Relaxed surfaces of SiO2 (Im-3m)

Miller indices refer to the conventional cell with roughly a = 8.9 Å. A slab's termination, or an adsorbate's site, needn't be the most stable one. Unless it was free, the lattice is the bulk crystal's, which may come from another functional.

A (110) slab (24 O and 12 Si atoms), relaxed in r2SCAN with the first 13 atoms held:
36
Lattice="7.7409 0 0 -2.5803 7.2982 0 0 0 24.7807" pbc="T T F"
Si 6.451 0.912 10.02
Si -1.29 6.386 10.02
O 6.217 1.078 11.6
O -1.056 6.22 11.6
Si 6.451 0.912 13.18
Si -1.29 6.386 13.18
O 0 0 13.467
O 5.161 0.208 13.827
O 6.685 2.363 13.827
O -1.524 4.935 13.827
O 0 7.09 13.827
Si 3.87 0 14.761
Si -1.29 3.649 14.761
O 2.58 3.649 6.434
Si 3.914 2.706 6.758
Si 1.247 4.592 6.758
O 3.576 1.308 7.499
O 5.119 3.49 7.499
O 0.041 3.808 7.499
O 1.584 5.99 7.499
Si 3.87 0 8.433
Si -1.29 3.649 8.433
O 5.164 0.226 9.333
O 6.669 2.354 9.333
O -1.508 4.944 9.333
O -0.004 7.072 9.333
O 0 0 9.697
O 3.617 1.313 15.64
O 5.129 3.451 15.64
O 0.032 3.848 15.64
O 1.544 5.986 15.64
O 2.58 3.649 16.197
Si 3.895 2.719 16.407
Si 1.265 4.579 16.407
O 4.208 2.498 17.955
O 0.953 4.8 17.955

A (100) slab (36 O and 18 Si atoms), relaxed in r2SCAN with the first 22 atoms held:
54
Lattice="8.9384 0 0 0 8.9384 0 0 0 27.1276" pbc="T T F"
O 4.469 1.32 11.329
O 1.32 4.469 11.329
O 7.618 4.469 11.329
O 4.469 7.618 11.329
Si 4.469 0 12.244
Si 0 4.469 12.244
O 3.149 0 13.159
O 5.789 0 13.159
O 0 3.149 13.159
O 0 5.789 13.159
Si 2.235 0 14.478
Si 6.704 0 14.478
O 1.32 1.32 14.478
O 7.618 1.32 14.478
Si 0 2.235 14.478
Si 0 6.704 14.478
O 1.32 7.618 14.478
O 7.618 7.618 14.478
O 3.149 0 15.798
O 5.789 0 15.798
O 0 3.149 15.798
O 0 5.789 15.798
O 5.619 0.025 6.533
O 0.025 5.619 6.533
Si 8.937 4.902 7.855
Si 4.902 8.937 7.855
O 4.448 1.284 8.703
O 1.284 4.448 8.703
O 7.636 4.483 8.697
O 4.483 7.636 8.697
Si 4.468 2.232 10.005
O 5.802 3.13 9.994
O 3.157 3.157 9.997
Si 2.232 4.468 10.005
Si 6.7 4.461 10.01
O 3.13 5.802 9.994
O 5.773 5.773 10.026
Si 4.461 6.7 10.01
Si 8.739 4.47 16.695
Si 4.47 8.739 16.695
O 7.326 4.471 17.414
O 4.471 7.326 17.414
O 4.44 1.111 17.718
O 1.111 4.44 17.718
Si 4.566 2.373 18.604
Si 2.373 4.566 18.604
O 3.181 3.181 18.771
O 5.885 3.035 19.032
Si 6.831 4.533 19.019
O 5.598 5.598 19.023
O 3.035 5.885 19.032
Si 4.533 6.831 19.019
O 8.019 4.526 19.982
O 4.526 8.019 19.982
